Relaxed structures: F-43m AlAs(110) on P-3m1 MgO2H2(0001)

3 cells of AlAs(110) on 8 of MgO2H2(0001), with [001] along [1-100]; the film is strained by +3.8% and −4.7% in the plane and +1.2% along its normal. The learned potential PET-MAD placed the film on the substrate, for up to three pairs of terminations. DFT then relaxed up to 6 Å on each side of the interface, with the rest of the substrate held and the rest of the film rigid, and the same atoms of each slab alone.

The interface (27 Al, 27 As, 64 H, 32 Mg and 64 O atoms), relaxed in r2SCAN+rVV10:
214
Lattice="0 5.4035 0 -12.4789 0 0 0 0 50.4" pbc="T T F"
H -10.908 0.891 6.776
H -7.788 0.891 6.776
H -4.668 0.891 6.776
H -1.549 0.891 6.776
H -12.468 3.593 6.776
H -9.348 3.593 6.776
H -6.228 3.593 6.776
H -3.109 3.593 6.776
O -10.914 0.896 7.731
O -7.794 0.896 7.731
O -4.675 0.896 7.731
O -1.555 0.896 7.731
O -12.474 3.598 7.731
O -9.354 3.598 7.731
O -6.234 3.598 7.731
O -3.115 3.598 7.731
Mg -10.914 2.698 8.755
Mg -7.795 2.698 8.755
Mg -4.675 2.698 8.755
Mg -1.555 2.698 8.755
Mg -12.474 5.399 8.755
Mg -9.355 5.399 8.755
Mg -6.235 5.399 8.755
Mg -3.115 5.399 8.755
O -12.472 1.796 9.801
O -9.353 1.796 9.801
O -6.233 1.796 9.801
O -3.113 1.796 9.801
O -10.912 4.498 9.801
O -7.793 4.498 9.801
O -4.673 4.498 9.801
O -1.553 4.498 9.801
H -12.477 1.798 10.76
H -9.357 1.798 10.76
H -6.237 1.798 10.76
H -3.118 1.798 10.76
H -10.917 4.5 10.76
H -7.797 4.5 10.76
H -4.678 4.5 10.76
H -1.558 4.5 10.76
H -10.919 0.901 11.381
H -7.799 0.901 11.381
H -4.68 0.901 11.381
H -1.56 0.901 11.381
H -9.359 3.602 11.381
H -6.239 3.602 11.381
H -3.12 3.602 11.381
H 0 3.602 11.381
O -10.919 0.901 12.346
O -7.799 0.901 12.346
O -4.68 0.901 12.346
O -1.56 0.901 12.346
O -9.359 3.602 12.346
O -6.239 3.602 12.346
O -3.12 3.602 12.346
O 0 3.602 12.346
Mg -9.359 0 13.384
Mg -6.239 0 13.384
Mg -3.12 0 13.384
Mg 0 0 13.384
Mg -10.919 2.702 13.384
Mg -7.799 2.702 13.384
Mg -4.68 2.702 13.384
Mg -1.56 2.702 13.384
O -9.359 1.801 14.422
O -6.239 1.801 14.422
O -3.12 1.801 14.422
O 0 1.801 14.422
O -10.919 4.503 14.422
O -7.799 4.503 14.422
O -4.68 4.503 14.422
O -1.56 4.503 14.422
H -9.359 1.801 15.386
H -6.239 1.801 15.386
H -3.12 1.801 15.386
H 0 1.801 15.386
H -10.919 4.503 15.386
H -7.799 4.503 15.386
H -4.68 4.503 15.386
H -1.56 4.503 15.386
H -10.919 0.901 15.955
H -7.799 0.901 15.955
H -4.68 0.901 15.955
H -1.56 0.901 15.955
H -9.359 3.602 15.955
H -6.239 3.602 15.955
H -3.12 3.602 15.955
H 0 3.602 15.955
O -10.919 0.901 16.92
O -7.799 0.901 16.92
O -4.68 0.901 16.92
O -1.56 0.901 16.92
O -9.359 3.602 16.92
O -6.239 3.602 16.92
O -3.12 3.602 16.92
O 0 3.602 16.92
Mg -9.359 0 17.957
Mg -6.239 0 17.957
Mg -3.12 0 17.957
Mg 0 0 17.957
Mg -10.919 2.702 17.957
Mg -7.799 2.702 17.957
Mg -4.68 2.702 17.957
Mg -1.56 2.702 17.957
O -9.359 1.801 18.995
O -6.239 1.801 18.995
O -3.12 1.801 18.995
O 0 1.801 18.995
O -10.919 4.503 18.995
O -7.799 4.503 18.995
O -4.68 4.503 18.995
O -1.56 4.503 18.995
H -9.363 1.768 19.956
H -6.202 1.805 19.955
H -3.113 1.831 19.956
H -0.04 1.813 19.955
H -10.887 4.517 19.955
H -7.826 4.516 19.956
H -4.709 4.49 19.956
H -1.54 4.479 19.956
H -10.968 0.913 20.582
H -7.76 0.914 20.581
H -4.643 0.876 20.594
H -1.589 0.864 20.593
H -12.436 3.621 20.587
H -9.358 3.561 20.574
H -6.28 3.611 20.587
H -3.13 3.647 20.592
O -10.927 0.897 21.542
O -7.793 0.897 21.541
O -12.474 3.606 21.548
O -9.36 3.595 21.534
O -6.245 3.605 21.548
O -4.675 0.898 21.554
O -1.565 0.897 21.554
O -3.121 3.611 21.552
Mg -6.24 0.002 22.598
Mg -3.12 0.004 22.618
Mg -0.001 0.002 22.601
Mg -10.919 2.695 22.59
Mg -7.801 2.694 22.591
Mg -4.682 2.702 22.583
Mg -1.559 2.702 22.579
Mg -9.36 5.403 22.561
O -9.36 1.789 23.605
O -6.239 1.801 23.619
O -3.12 1.812 23.628
O -0.002 1.803 23.619
O -10.909 4.499 23.62
O -7.81 4.499 23.619
O -4.685 4.503 23.625
O -1.556 4.502 23.625
H -9.364 1.799 24.563
H -6.181 1.83 24.574
H -0.066 1.835 24.574
H -3.116 1.858 24.584
H -10.805 4.463 24.57
H -7.915 4.463 24.569
H -4.756 4.463 24.578
H -1.499 4.458 24.578
As -9.391 3.121 26.936
As -5.233 3.097 26.941
As -1.07 3.095 26.942
Al -11.478 4.226 27.578
Al -7.305 4.227 27.579
Al -3.151 4.217 27.567
Al -5.228 1.945 29.113
Al -1.074 1.944 29.114
Al -9.391 1.953 29.104
As -11.47 0.608 29.207
As -7.311 0.608 29.208
As -3.151 0.596 29.203
As -9.39 3.275 31.199
As -5.231 3.276 31.201
As -1.07 3.276 31.201
Al -11.468 4.617 31.239
Al -7.311 4.617 31.239
Al -3.15 4.614 31.24
As -11.469 0.596 33.247
As -7.31 0.596 33.247
As -3.15 0.596 33.247
Al -9.39 1.927 33.248
Al -5.23 1.927 33.248
Al -1.07 1.927 33.248
As -9.389 3.298 35.275
As -5.23 3.298 35.275
As -1.07 3.298 35.275
Al -11.469 4.629 35.276
Al -7.31 4.629 35.276
Al -3.15 4.629 35.276
As -11.469 0.596 37.303
As -7.31 0.596 37.303
As -3.15 0.596 37.303
Al -9.39 1.927 37.304
Al -5.23 1.927 37.304
Al -1.07 1.927 37.304
Al -11.469 4.613 39.307
Al -7.309 4.613 39.307
Al -3.15 4.613 39.307
As -9.39 3.27 39.35
As -5.23 3.27 39.35
As -1.07 3.27 39.35
As -11.47 0.601 41.332
As -7.311 0.601 41.332
As -3.151 0.601 41.332
Al -9.39 1.939 41.447
Al -5.23 1.939 41.447
Al -1.071 1.939 41.447
Al -11.473 4.205 42.947
Al -7.313 4.205 42.947
Al -3.153 4.205 42.947
As -9.393 3.1 43.605
As -5.234 3.1 43.605
As -1.074 3.1 43.605

The strained slab of F-43m AlAs(110) alone (27 Al and 27 As atoms), relaxed in r2SCAN+rVV10:
54
Lattice="0 5.4035 0 -12.4789 0 0 0 0 30.24" pbc="T T F"
As -9.389 3.103 6.784
As -5.23 3.103 6.783
As -1.07 3.104 6.784
Al -11.469 4.209 7.44
Al -7.31 4.208 7.441
Al -3.151 4.208 7.44
Al -9.389 1.94 8.949
Al -5.229 1.94 8.949
Al -1.07 1.94 8.949
As -11.469 0.6 9.057
As -7.309 0.6 9.057
As -3.149 0.6 9.057
As -9.389 3.27 11.041
As -5.229 3.27 11.041
As -1.069 3.27 11.041
Al -11.468 4.611 11.086
Al -7.309 4.611 11.086
Al -3.149 4.611 11.086
As -11.468 0.594 13.09
As -7.308 0.594 13.09
As -3.149 0.594 13.09
Al -9.388 1.925 13.091
Al -5.229 1.925 13.091
Al -1.069 1.925 13.091
As -9.388 3.296 15.119
As -5.229 3.296 15.119
As -1.069 3.296 15.119
Al -11.468 4.627 15.119
Al -7.309 4.627 15.119
Al -3.149 4.627 15.119
As -11.468 0.594 17.147
As -7.308 0.594 17.147
As -3.149 0.594 17.147
Al -9.388 1.925 17.147
Al -5.229 1.925 17.147
Al -1.069 1.925 17.147
As -9.388 3.268 19.194
As -5.229 3.268 19.194
As -1.069 3.268 19.194
Al -11.467 4.611 19.15
Al -7.308 4.611 19.15
Al -3.148 4.611 19.15
As -11.469 0.599 21.175
As -7.309 0.599 21.175
As -3.15 0.599 21.175
Al -9.389 1.937 21.291
Al -5.229 1.937 21.291
Al -1.069 1.937 21.291
Al -11.471 4.203 22.79
Al -7.312 4.203 22.79
Al -3.152 4.203 22.79
As -9.392 3.098 23.449
As -5.232 3.098 23.449
As -1.073 3.098 23.449
